Relaxed surfaces of Ag2LiSn (Fm-3m)

Miller indices refer to the conventional cell with roughly a = 6.6 Å. A slab's termination, or an adsorbate's site, needn't be the most stable one. Unless it was free, the lattice is the bulk crystal's, which may come from another functional.

A (110) slab (14 Ag, 7 Li and 7 Sn atoms), relaxed in r2SCAN:
28
Lattice="4.6801 0 0 0 6.6186 0 0 0 28.4402" pbc="T T F"
Sn 0 0 6.824
Li 0 3.309 7.185
Ag 2.34 1.445 7.459
Ag 2.34 5.173 7.459
Ag 0 1.528 9.353
Ag 0 5.091 9.353
Sn 2.34 3.309 9.538
Li 2.34 0 9.763
Sn 0 0 11.844
Li 0 3.309 11.764
Ag 2.34 1.679 11.921
Ag 2.34 4.94 11.921
Li 2.34 0 14.22
Ag 0 1.624 14.22
Sn 2.34 3.309 14.22
Ag 0 4.995 14.22
Ag 2.34 1.679 16.519
Ag 2.34 4.94 16.519
Sn 0 0 16.596
Li 0 3.309 16.676
Li 2.34 0 18.677
Sn 2.34 3.309 18.902
Ag 0 1.528 19.088
Ag 0 5.091 19.088
Ag 2.34 1.445 20.981
Ag 2.34 5.173 20.981
Li 0 3.309 21.256
Sn 0 0 21.616

A (111) slab (8 Ag, 4 Li and 4 Sn atoms), relaxed in r2SCAN with the first 6 atoms held:
16
Lattice="4.6801 0 0 -2.34 4.0531 0 0 0 28.7297" pbc="T T F"
Ag 0 0 11.977
Sn 0 2.702 12.932
Ag 2.34 1.351 13.887
Li 0 0 14.843
Ag 0 2.702 15.798
Sn 2.34 1.351 16.753
Li 0 2.702 7.466
Ag 2.34 1.351 8.476
Sn 0 0 8.908
Ag 0 2.702 10.139
Li 2.34 1.351 11.143
Ag 0 0 17.714
Li 0 2.702 18.515
Ag 2.34 1.351 19.736
Sn 0 0 20.585
Ag 0 2.702 21.114

A (331) slab (14 Ag, 7 Li and 7 Sn atoms), relaxed in r2SCAN with the first 10 atoms held:
28
Lattice="4.6801 0 0 2.34 10.2 0 0 0 24.6493" pbc="T T F"
Ag 2.34 9.126 10.616
Sn 4.68 7.516 10.996
Ag 2.34 5.905 11.376
Li 4.68 4.295 11.755
Ag 2.34 2.684 12.135
Sn 4.68 1.074 12.514
Ag 4.68 9.663 12.894
Li 2.34 8.053 13.274
Ag 4.68 6.442 13.653
Sn 2.34 4.832 14.033
Li 4.672 3.1 7.465
Sn 2.331 10.013 7.777
Ag 2.332 1.37 7.982
Ag 4.671 8.646 8.457
Li 2.331 6.983 8.67
Ag 4.669 5.379 9.216
Sn 2.329 3.811 9.349
Ag 4.675 1.93 9.818
Li 2.338 0.475 10.441
Ag 4.681 3.177 14.402
Li 2.343 1.58 14.599
Ag 4.688 0.05 15.468
Sn 4.69 8.585 15.586
Ag 2.349 7.064 15.738
Li 4.687 5.363 16.288
Ag 2.348 3.671 16.535
Ag 2.347 0.789 17.076
Sn 4.688 2.372 17.193

A (311) slab (28 Ag, 14 Li and 14 Sn atoms), relaxed in r2SCAN:
56
Lattice="8.1061 0 0 2.702 8.9616 0 0 0 28.3691" pbc="T T F"
Sn 2.831 8.919 7.519
Ag 5.637 0.833 8.134
Li 2.565 1.555 8.208
Ag 7.085 5.119 8.233
Li 3.996 6.228 8.203
Ag 9.285 6.928 8.603
Ag 7.897 2.497 8.706
Sn 6.588 7.786 8.875
Sn 4.962 3.409 9.01
Ag 2.137 4.212 9.126
Ag 4.163 8.524 10.04
Li 6.88 0.345 10.38
Li 8.115 4.862 10.554
Ag 4.013 1.153 10.658
Ag 5.395 5.792 10.752
Sn 2.562 6.43 11.076
Sn 1.268 2.158 11.15
Ag 6.462 2.915 11.474
Ag 7.896 7.389 11.487
Li 3.882 3.686 11.988
Li 5.455 8.159 12.423
Ag 2.768 8.907 12.706
Ag 1.362 4.481 12.855
Sn 5.411 0.786 13.117
Sn 6.737 5.302 13.199
Ag 3.955 6.077 13.577
Ag 2.722 1.703 13.725
Li 8.106 2.444 14.185
Li 9.457 6.925 14.185
Ag 5.384 3.185 14.644
Ag 6.853 7.773 14.792
Sn 4.071 8.548 15.17
Sn 2.695 4.102 15.252
Ag 6.744 0.407 15.514
Ag 8.04 4.943 15.663
Li 5.354 5.691 15.946
Li 4.224 1.203 16.381
Ag 1.644 1.973 16.895
Ag 2.912 6.46 16.883
Sn 6.838 2.73 17.219
Sn 8.246 7.42 17.294
Ag 5.414 8.057 17.617
Ag 4.093 3.736 17.711
Li 8.097 0.026 17.815
Li 9.333 4.543 17.989
Ag 6.646 5.325 18.33
Ag 5.969 0.676 19.243
Sn 3.144 1.479 19.359
Sn 4.22 6.064 19.494
Ag 8.315 2.391 19.663
Ag 9.629 6.922 19.767
Ag 3.724 8.731 20.136
Li 5.541 3.333 20.161
Ag 2.469 4.055 20.235
Li 6.812 7.622 20.166
Sn 7.978 4.931 20.85
